Relaxed structures from a DFT study of O on C's site at the antiphase boundary on (110) in SiC (F-43m)

They can include metastable forms and reference structures, such as a clean host or a free molecule. Learned potentials proposed many of the starting structures, and made any amorphous part.

A guest at one site (C175OSi176), relaxed in r2SCAN:
352
Lattice="6.1609 -8.7129 0 6.1609 8.7129 0 0 0 34.0665" pbc="T T T"
Si 4.612 -6.32 0.669
Si 7.695 -6.314 0.684
C 6.154 -5.235 0.679
Si 1.536 -1.962 0.68
Si 4.614 -1.963 0.672
Si 7.694 -1.964 0.673
Si 10.773 -1.967 0.676
C 3.073 -0.873 0.682
C 6.153 -0.877 0.677
C 9.236 -0.877 0.681
Si 4.617 2.388 0.673
Si 7.696 2.392 0.675
C 3.078 3.478 0.685
C 6.154 3.479 0.682
C 9.235 3.481 0.68
C 6.154 7.837 0.689
Si 6.153 -8.498 2.224
Si 3.072 -4.14 2.222
Si 6.152 -4.133 2.208
Si 9.228 -4.148 2.223
C 4.616 -3.053 2.205
C 7.698 -3.057 2.206
Si 3.07 0.211 2.224
Si 6.162 0.209 2.219
Si 9.231 0.213 2.222
C 1.53 1.303 2.243
C 4.613 1.299 2.212
C 7.695 1.302 2.207
C 10.774 1.304 2.209
Si 6.16 4.566 2.225
C 4.617 5.657 2.219
C 7.692 5.66 2.21
Si 4.599 -6.31 3.732
Si 7.66 -6.25 3.68
Si 1.538 -1.964 3.734
Si 7.701 -1.964 3.73
Si 10.777 -1.961 3.75
C 3.07 -0.897 3.746
Si 4.619 2.391 3.74
Si 7.693 2.387 3.736
C 6.138 -5.219 3.767
Si 4.63 -1.963 3.752
C 6.173 -0.882 3.763
C 9.243 -0.879 3.778
C 3.06 3.457 3.794
C 6.154 3.477 3.777
C 9.226 3.481 3.773
C 6.172 7.857 3.795
O 1.297 1.495 5.218
Si 6.083 -8.507 5.323
Si 3.08 -4.148 5.328
Si 6.15 -4.137 5.323
Si 9.24 -4.138 5.325
C 4.617 -3.076 5.254
C 7.699 -3.06 5.251
Si 6.165 0.192 5.324
Si 9.235 0.213 5.327
C 4.66 1.323 5.252
C 7.707 1.293 5.254
C 10.771 1.312 5.25
Si 6.159 4.565 5.329
C 4.621 5.651 5.255
C 7.701 5.657 5.253
Si 3.461 -0.066 5.356
Si 4.606 -6.328 6.779
Si 7.678 -6.327 6.786
Si 1.541 -1.991 6.781
Si 4.66 -1.987 6.762
Si 7.715 -1.985 6.782
Si 10.793 -1.969 6.767
Si 4.622 2.376 6.773
Si 7.698 2.369 6.779
C 6.158 -5.251 6.902
C 6.184 -0.888 6.924
C 9.254 -0.885 6.91
C 3.069 3.449 6.879
C 6.158 3.468 6.914
C 9.233 3.472 6.912
C 6.191 7.861 6.896
C 3.092 -0.943 6.984
C 6.177 -4.575 8.394
C 3.087 -0.212 8.41
C 6.17 -0.203 8.404
C 9.246 -0.2 8.396
C 3.084 4.141 8.377
C 6.166 4.15 8.4
C 9.248 4.163 8.392
C 6.162 8.513 8.388
Si 4.642 -3.468 8.522
Si 7.708 -3.469 8.521
Si 1.548 0.865 8.511
Si 4.629 0.891 8.53
Si 7.705 0.893 8.529
Si 10.781 0.897 8.526
Si 4.633 5.246 8.518
Si 7.701 5.246 8.528
Si 6.169 -5.665 9.97
C 4.628 -2.387 10.049
C 7.707 -2.389 10.045
Si 3.088 -1.309 9.99
Si 6.167 -1.304 9.977
Si 9.244 -1.303 9.975
C 1.551 1.965 10.025
C 10.787 1.974 10.049
Si 3.09 3.049 9.97
Si 6.167 3.052 9.979
Si 9.247 3.061 9.975
C 4.622 6.324 10.043
Si 6.164 7.405 9.973
C 4.627 1.969 10.052
C 7.709 1.975 10.051
C 7.705 6.327 10.051
C 6.168 -4.567 11.523
C 3.088 -0.21 11.533
C 6.168 -0.208 11.529
C 9.246 -0.208 11.526
C 3.085 4.146 11.521
C 6.165 4.149 11.529
C 9.247 4.15 11.529
C 6.165 8.506 11.52
Si 4.627 -3.478 11.563
Si 7.706 -3.479 11.561
Si 1.548 0.875 11.555
Si 4.628 0.877 11.567
Si 7.707 0.88 11.564
Si 10.785 0.88 11.562
Si 4.625 5.234 11.561
Si 7.706 5.236 11.566
Si 6.166 -5.657 13.078
C 4.627 -2.39 13.097
C 7.706 -2.389 13.094
Si 3.086 -1.301 13.084
Si 6.166 -1.301 13.082
Si 9.245 -1.3 13.08
C 1.545 1.967 13.087
C 4.626 1.968 13.097
C 7.706 1.969 13.097
C 10.786 1.968 13.095
Si 3.086 3.055 13.077
Si 6.166 3.057 13.082
Si 9.246 3.057 13.081
C 4.625 6.325 13.093
C 7.706 6.326 13.097
Si 6.165 7.413 13.078
C 6.165 -4.566 14.622
Si 4.625 -3.476 14.632
Si 7.705 -3.476 14.63
C 3.085 -0.209 14.625
C 6.165 -0.209 14.625
C 9.245 -0.209 14.623
Si 1.544 0.88 14.627
Si 4.625 0.881 14.632
Si 7.705 0.881 14.632
Si 10.785 0.881 14.63
C 3.084 4.147 14.621
C 6.165 4.148 14.624
C 9.245 4.148 14.624
Si 4.625 5.237 14.63
Si 7.705 5.237 14.632
C 6.165 8.504 14.621
Si 6.164 -5.655 16.168
C 4.624 -2.387 16.168
C 7.704 -2.388 16.167
Si 3.084 -1.298 16.17
Si 6.164 -1.298 16.169
Si 9.244 -1.298 16.168
C 1.544 1.969 16.165
C 4.624 1.97 16.168
C 7.704 1.97 16.168
C 10.785 1.969 16.167
Si 3.084 3.058 16.167
Si 6.164 3.058 16.169
Si 9.245 3.058 16.169
C 4.624 6.326 16.167
C 7.704 6.326 16.168
Si 6.164 7.415 16.168
C 6.163 -4.564 17.712
Si 4.623 -3.475 17.706
Si 7.704 -3.475 17.706
C 3.083 -0.208 17.713
C 6.163 -0.208 17.713
C 9.244 -0.208 17.712
Si 1.543 0.882 17.705
Si 4.623 0.882 17.707
Si 7.704 0.882 17.707
Si 10.784 0.882 17.706
C 3.083 4.149 17.711
C 6.163 4.149 17.713
C 9.244 4.149 17.713
Si 4.623 5.238 17.706
Si 7.704 5.239 17.707
C 6.163 8.505 17.711
C 4.622 -2.386 19.24
C 7.703 -2.386 19.24
C 1.542 1.97 19.239
C 4.622 1.971 19.24
C 7.703 1.97 19.24
C 10.783 1.97 19.24
C 4.622 6.327 19.24
C 7.703 6.327 19.24
Si 6.163 -5.655 19.257
Si 3.082 -1.298 19.258
Si 6.163 -1.298 19.258
Si 9.243 -1.298 19.257
Si 3.082 3.058 19.257
Si 6.163 3.058 19.258
Si 9.243 3.058 19.258
Si 6.163 7.415 19.257
C 6.162 -4.561 20.809
Si 4.622 -3.474 20.775
Si 7.702 -3.474 20.774
C 3.081 -0.205 20.81
C 6.162 -0.205 20.81
C 9.242 -0.205 20.809
Si 1.541 0.882 20.774
Si 4.622 0.882 20.775
Si 7.702 0.882 20.775
Si 10.782 0.882 20.774
C 3.081 4.152 20.809
C 6.162 4.152 20.81
C 9.242 4.152 20.81
Si 4.622 5.239 20.774
Si 7.702 5.239 20.775
C 6.162 8.508 20.809
C 4.621 -2.382 22.288
C 7.701 -2.382 22.287
C 1.54 1.974 22.287
C 4.621 1.974 22.288
C 7.701 1.974 22.288
C 10.782 1.974 22.287
C 4.621 6.331 22.287
C 7.701 6.331 22.288
Si 6.161 -5.657 22.363
Si 3.081 -1.3 22.363
Si 6.161 -1.3 22.363
Si 9.241 -1.3 22.363
Si 3.08 3.056 22.363
Si 6.161 3.056 22.363
Si 9.241 3.056 22.363
Si 6.161 7.413 22.363
Si 4.62 -3.462 23.814
Si 7.7 -3.462 23.813
Si 1.54 0.894 23.814
Si 4.62 0.894 23.814
Si 7.7 0.894 23.813
Si 10.781 0.894 23.814
Si 4.62 5.251 23.814
Si 7.7 5.251 23.814
C 6.16 -4.556 23.943
C 3.08 -0.2 23.943
C 6.16 -0.2 23.943
C 9.241 -0.2 23.943
C 3.08 4.157 23.943
C 6.16 4.157 23.943
C 9.241 4.157 23.943
C 6.16 8.513 23.943
C 6.159 -5.243 25.43
C 3.079 -0.886 25.43
C 6.159 -0.886 25.43
C 9.24 -0.886 25.43
C 3.079 3.47 25.43
C 6.159 3.471 25.43
C 9.24 3.47 25.43
C 6.159 7.827 25.43
Si 4.619 -6.336 25.56
Si 7.699 -6.336 25.561
Si 1.538 -1.98 25.561
Si 4.619 -1.98 25.56
Si 7.699 -1.98 25.56
Si 10.78 -1.98 25.561
Si 4.619 2.377 25.561
Si 7.699 2.377 25.56
Si 6.158 -8.498 27.012
Si 3.078 -4.142 27.011
Si 6.158 -4.142 27.011
Si 9.239 -4.142 27.012
Si 3.078 0.215 27.012
Si 6.158 0.215 27.011
Si 9.239 0.215 27.011
Si 6.158 4.571 27.011
C 4.618 -3.06 27.085
C 7.699 -3.06 27.085
C 1.538 1.297 27.087
C 4.618 1.297 27.085
C 7.699 1.297 27.085
C 10.779 1.296 27.085
C 4.618 5.653 27.086
C 7.699 5.653 27.086
Si 4.617 -6.325 28.599
Si 7.698 -6.324 28.601
C 6.157 -5.238 28.563
Si 1.537 -1.968 28.6
Si 4.617 -1.968 28.599
Si 7.698 -1.968 28.599
Si 10.778 -1.968 28.6
C 3.077 -0.881 28.564
C 6.157 -0.881 28.562
C 9.238 -0.881 28.563
Si 4.617 2.388 28.599
Si 7.698 2.389 28.599
C 3.077 3.475 28.564
C 6.158 3.476 28.563
C 9.238 3.476 28.563
C 6.158 7.832 28.565
Si 6.157 -8.5 30.118
Si 3.076 -4.143 30.116
Si 6.157 -4.144 30.115
Si 9.237 -4.144 30.117
C 4.616 -3.056 30.132
C 7.697 -3.056 30.132
Si 3.076 0.213 30.117
Si 6.157 0.213 30.115
Si 9.237 0.213 30.116
C 1.536 1.301 30.136
C 4.617 1.301 30.133
C 7.697 1.301 30.132
C 10.777 1.3 30.133
Si 6.157 4.569 30.116
C 4.617 5.657 30.134
C 7.697 5.657 30.133
Si 4.615 -6.323 31.667
Si 7.696 -6.323 31.671
C 6.156 -5.235 31.66
Si 1.536 -1.967 31.668
Si 4.616 -1.966 31.667
Si 7.696 -1.968 31.665
Si 10.777 -1.967 31.669
C 3.075 -0.877 31.661
C 6.156 -0.878 31.658
C 9.236 -0.878 31.66
Si 4.616 2.39 31.668
Si 7.696 2.389 31.666
C 3.075 3.478 31.662
C 6.156 3.479 31.661
C 9.236 3.479 31.66
C 6.156 7.835 31.663
Si 6.153 -8.5 33.206
Si 3.076 -4.143 33.203
Si 6.153 -4.143 33.2
Si 9.237 -4.144 33.204
C 4.614 -3.054 33.203
C 7.696 -3.056 33.204
Si 3.078 0.212 33.204
Si 6.154 0.212 33.201
Si 9.236 0.212 33.202
C 1.535 1.301 33.216
C 4.616 1.302 33.204
C 7.695 1.301 33.204
C 10.775 1.301 33.204
Si 6.155 4.569 33.204
C 4.615 5.658 33.207
C 7.695 5.66 33.207

A guest at one site (C175OSi176), relaxed in r2SCAN:
352
Lattice="6.1609 -8.7129 0 6.1609 8.7129 0 0 0 34.0665" pbc="T T T"
Si 4.625 -6.326 0.672
Si 7.708 -6.315 0.683
C 6.165 -5.237 0.684
Si 1.546 -1.963 0.679
Si 4.63 -1.968 0.675
Si 7.709 -1.965 0.673
Si 10.789 -1.964 0.672
C 3.089 -0.877 0.688
C 6.167 -0.879 0.681
C 9.25 -0.878 0.676
Si 4.63 2.392 0.668
Si 7.708 2.391 0.674
C 3.088 3.477 0.678
C 6.168 3.48 0.68
C 9.249 3.477 0.682
C 6.169 7.839 0.681
Si 6.172 -8.503 2.224
Si 3.082 -4.148 2.224
Si 6.176 -4.149 2.222
Si 9.252 -4.134 2.208
C 4.626 -3.057 2.218
C 7.706 -3.058 2.205
Si 3.09 0.214 2.223
Si 6.172 0.212 2.221
Si 9.241 0.208 2.219
C 1.551 1.302 2.243
C 4.629 1.303 2.208
C 7.708 1.301 2.206
C 10.791 1.297 2.212
Si 6.17 4.572 2.221
C 4.627 5.659 2.205
C 7.711 5.659 2.209
Si 4.623 -6.323 3.74
Si 7.743 -6.251 3.679
Si 1.543 -1.965 3.733
Si 4.626 -1.963 3.749
Si 7.702 -1.965 3.729
Si 4.643 2.402 3.731
Si 7.711 2.386 3.736
C 6.173 7.815 3.746
C 6.183 -5.257 3.794
Si 10.773 -1.965 3.751
C 3.071 -0.857 3.794
C 6.161 -0.88 3.777
C 9.231 -0.883 3.762
C 3.105 3.493 3.766
C 6.177 3.48 3.773
C 9.249 3.476 3.777
C 4.632 1.311 5.25
O 1.785 1.494 5.218
Si 3.084 -4.149 5.329
Si 6.164 -4.14 5.324
Si 9.253 -4.139 5.322
C 4.621 -3.063 5.255
C 7.705 -3.061 5.251
Si 3.159 0.205 5.322
Si 6.169 0.212 5.327
Si 9.238 0.191 5.323
C 7.697 1.292 5.253
C 10.743 1.322 5.251
Si 6.162 4.564 5.327
C 4.625 5.635 5.253
C 7.703 5.656 5.253
Si 11.942 -0.067 5.355
Si 4.62 -6.338 6.772
Si 7.725 -6.328 6.785
Si 1.541 -1.992 6.78
Si 4.61 -1.97 6.766
Si 7.688 -1.986 6.782
Si 10.743 -1.988 6.762
Si 4.636 2.383 6.779
Si 7.706 2.368 6.778
C 6.174 -5.265 6.878
C 3.051 -0.853 6.895
C 6.149 -0.886 6.91
C 9.219 -0.89 6.924
C 3.085 3.461 6.901
C 6.17 3.471 6.911
C 9.245 3.467 6.913
C 6.15 7.769 6.983
C 6.159 -4.573 8.377
C 3.08 -0.201 8.387
C 6.158 -0.201 8.395
C 9.233 -0.204 8.403
C 3.065 4.137 8.393
C 9.237 4.149 8.4
C 6.156 4.162 8.392
C 6.155 8.499 8.41
Si 4.609 -3.468 8.517
Si 7.695 -3.47 8.52
Si 1.534 0.864 8.511
Si 4.623 0.896 8.526
Si 7.699 0.892 8.528
Si 10.774 0.89 8.529
Si 4.601 5.244 8.521
Si 7.702 5.245 8.528
Si 6.152 -5.665 9.97
C 4.621 -2.39 10.043
C 7.696 -2.39 10.045
Si 3.078 -1.309 9.972
Si 6.159 -1.304 9.974
Si 9.236 -1.305 9.977
C 1.53 1.964 10.024
C 4.616 1.973 10.048
Si 3.073 3.047 9.97
Si 6.156 3.06 9.975
Si 9.236 3.051 9.979
C 4.614 6.325 10.049
Si 6.154 7.403 9.99
C 7.694 1.974 10.051
C 10.776 1.968 10.052
C 7.698 6.326 10.051
C 6.157 -4.567 11.521
C 3.077 -0.208 11.52
C 6.157 -0.209 11.526
C 9.235 -0.209 11.529
C 3.075 4.145 11.522
C 6.157 4.149 11.528
C 9.238 4.148 11.528
C 6.155 8.502 11.532
Si 4.618 -3.48 11.561
Si 7.697 -3.48 11.561
Si 1.533 0.875 11.554
Si 4.618 0.879 11.562
Si 7.696 0.879 11.564
Si 10.776 0.876 11.566
Si 4.616 5.234 11.562
Si 7.697 5.235 11.566
Si 6.157 -5.659 13.077
C 4.617 -2.389 13.093
C 7.697 -2.39 13.094
Si 3.077 -1.301 13.078
Si 6.158 -1.301 13.079
Si 9.237 -1.302 13.081
C 1.537 1.966 13.087
C 4.617 1.967 13.094
C 7.697 1.968 13.096
C 10.777 1.967 13.096
Si 3.077 3.055 13.077
Si 6.157 3.056 13.08
Si 9.238 3.056 13.082
C 4.615 6.322 13.096
C 7.698 6.325 13.097
Si 6.156 7.41 13.084
C 6.158 -4.567 14.62
Si 4.618 -3.477 14.629
Si 7.698 -3.477 14.63
C 3.078 -0.209 14.621
C 6.158 -0.21 14.623
C 9.238 -0.21 14.624
Si 1.537 0.879 14.627
Si 4.618 0.88 14.63
Si 7.698 0.88 14.631
Si 10.778 0.88 14.632
C 3.077 4.146 14.621
C 6.158 4.147 14.624
C 9.238 4.147 14.624
Si 4.617 5.236 14.631
Si 7.698 5.236 14.632
C 6.158 8.503 14.625
Si 6.158 -5.656 16.167
C 4.619 -2.388 16.166
C 7.699 -2.388 16.167
Si 3.078 -1.299 16.167
Si 6.159 -1.299 16.168
Si 9.239 -1.299 16.169
C 1.538 1.968 16.164
C 4.618 1.968 16.167
C 7.699 1.969 16.168
C 10.779 1.969 16.168
Si 3.078 3.057 16.167
Si 6.159 3.057 16.169
Si 9.239 3.057 16.169
C 4.618 6.325 16.168
C 7.699 6.325 16.168
Si 6.158 7.414 16.169
C 6.159 -4.565 17.711
Si 4.619 -3.475 17.705
Si 7.7 -3.476 17.705
C 3.079 -0.208 17.711
C 6.159 -0.209 17.711
C 9.24 -0.209 17.712
Si 1.539 0.881 17.704
Si 4.619 0.881 17.705
Si 7.7 0.881 17.706
Si 10.78 0.881 17.706
C 3.079 4.147 17.711
C 6.159 4.148 17.712
C 9.24 4.148 17.712
Si 4.619 5.237 17.706
Si 7.7 5.238 17.706
C 6.159 8.504 17.712
C 4.62 -2.387 19.239
C 7.7 -2.387 19.239
C 1.539 1.969 19.239
C 4.62 1.969 19.239
C 7.7 1.969 19.24
C 10.781 1.97 19.24
C 4.62 6.326 19.24
C 7.7 6.326 19.24
Si 6.16 -5.656 19.256
Si 3.08 -1.299 19.256
Si 6.16 -1.299 19.257
Si 9.241 -1.299 19.257
Si 3.08 3.057 19.256
Si 6.16 3.057 19.257
Si 9.241 3.058 19.257
Si 6.16 7.414 19.257
C 6.161 -4.562 20.809
Si 4.621 -3.475 20.774
Si 7.701 -3.475 20.774
C 3.081 -0.206 20.809
C 6.161 -0.206 20.809
C 9.241 -0.206 20.809
Si 1.54 0.881 20.774
Si 4.621 0.881 20.774
Si 7.701 0.881 20.774
Si 10.782 0.881 20.774
C 3.081 4.151 20.809
C 6.161 4.151 20.809
C 9.241 4.151 20.809
Si 4.621 5.238 20.774
Si 7.701 5.238 20.774
C 6.161 8.507 20.809
C 4.622 -2.383 22.287
C 7.702 -2.383 22.287
C 1.541 1.973 22.287
C 4.622 1.973 22.287
C 7.702 1.973 22.287
C 10.782 1.973 22.287
C 4.622 6.33 22.287
C 7.702 6.33 22.287
Si 6.162 -5.658 22.362
Si 3.081 -1.301 22.362
Si 6.162 -1.301 22.362
Si 9.242 -1.301 22.362
Si 3.081 3.055 22.362
Si 6.162 3.055 22.362
Si 9.242 3.055 22.362
Si 6.162 7.412 22.362
Si 4.622 -3.463 23.813
Si 7.703 -3.463 23.813
Si 1.542 0.893 23.813
Si 4.622 0.893 23.813
Si 7.703 0.893 23.813
Si 10.783 0.893 23.813
Si 4.622 5.25 23.813
Si 7.703 5.25 23.813
C 6.163 -4.557 23.942
C 3.082 -0.201 23.943
C 6.163 -0.201 23.942
C 9.243 -0.201 23.942
C 3.082 4.156 23.942
C 6.163 4.156 23.942
C 9.243 4.156 23.942
C 6.163 8.512 23.942
C 6.164 -5.244 25.43
C 3.083 -0.887 25.43
C 6.164 -0.887 25.429
C 9.244 -0.887 25.429
C 3.083 3.469 25.429
C 6.164 3.469 25.429
C 9.244 3.47 25.429
C 6.164 7.826 25.429
Si 4.623 -6.337 25.56
Si 7.704 -6.337 25.561
Si 1.543 -1.981 25.56
Si 4.623 -1.981 25.56
Si 7.704 -1.981 25.56
Si 10.784 -1.981 25.56
Si 4.624 2.376 25.56
Si 7.704 2.376 25.56
Si 6.164 -8.499 27.011
Si 3.084 -4.143 27.011
Si 6.164 -4.143 27.011
Si 9.245 -4.143 27.01
Si 3.084 0.214 27.011
Si 6.164 0.214 27.01
Si 9.245 0.214 27.01
Si 6.164 4.57 27.01
C 4.624 -3.061 27.085
C 7.705 -3.061 27.084
C 1.544 1.296 27.086
C 4.624 1.295 27.085
C 7.705 1.296 27.084
C 10.785 1.296 27.085
C 4.624 5.652 27.084
C 7.705 5.652 27.085
Si 4.625 -6.326 28.599
Si 7.706 -6.325 28.601
C 6.165 -5.239 28.564
Si 1.544 -1.969 28.599
Si 4.625 -1.969 28.599
Si 7.706 -1.969 28.598
Si 10.786 -1.969 28.598
C 3.085 -0.882 28.564
C 6.165 -0.882 28.563
C 9.246 -0.882 28.562
Si 4.625 2.387 28.598
Si 7.705 2.388 28.598
C 3.085 3.474 28.563
C 6.165 3.475 28.562
C 9.246 3.475 28.563
C 6.165 7.831 28.563
Si 6.166 -8.501 30.116
Si 3.085 -4.145 30.116
Si 6.167 -4.145 30.116
Si 9.246 -4.145 30.115
C 4.626 -3.057 30.134
C 7.706 -3.057 30.131
Si 3.085 0.212 30.117
Si 6.167 0.211 30.115
Si 9.246 0.212 30.114
C 1.545 1.3 30.136
C 4.626 1.299 30.132
C 7.706 1.299 30.131
C 10.787 1.3 30.132
Si 6.166 4.568 30.115
C 4.626 5.656 30.131
C 7.706 5.656 30.132
Si 4.626 -6.324 31.667
Si 7.707 -6.325 31.671
C 6.167 -5.236 31.662
Si 1.546 -1.968 31.667
Si 4.627 -1.968 31.668
Si 7.707 -1.969 31.665
Si 10.788 -1.968 31.667
C 3.086 -0.879 31.663
C 6.167 -0.879 31.659
C 9.247 -0.879 31.657
Si 4.627 2.389 31.666
Si 7.707 2.388 31.666
C 3.086 3.477 31.659
C 6.167 3.478 31.659
C 9.247 3.478 31.66
C 6.168 7.835 31.66
Si 6.164 -8.502 33.204
Si 3.087 -4.145 33.204
Si 6.166 -4.145 33.203
Si 9.25 -4.144 33.2
C 4.627 -3.056 33.207
C 7.708 -3.057 33.203
Si 3.089 0.212 33.206
Si 6.167 0.211 33.202
Si 9.249 0.21 33.2
C 1.546 1.3 33.216
C 4.628 1.3 33.203
C 7.708 1.3 33.203
C 10.788 1.3 33.204
Si 6.167 4.569 33.202
C 4.628 5.658 33.203
C 7.708 5.658 33.206
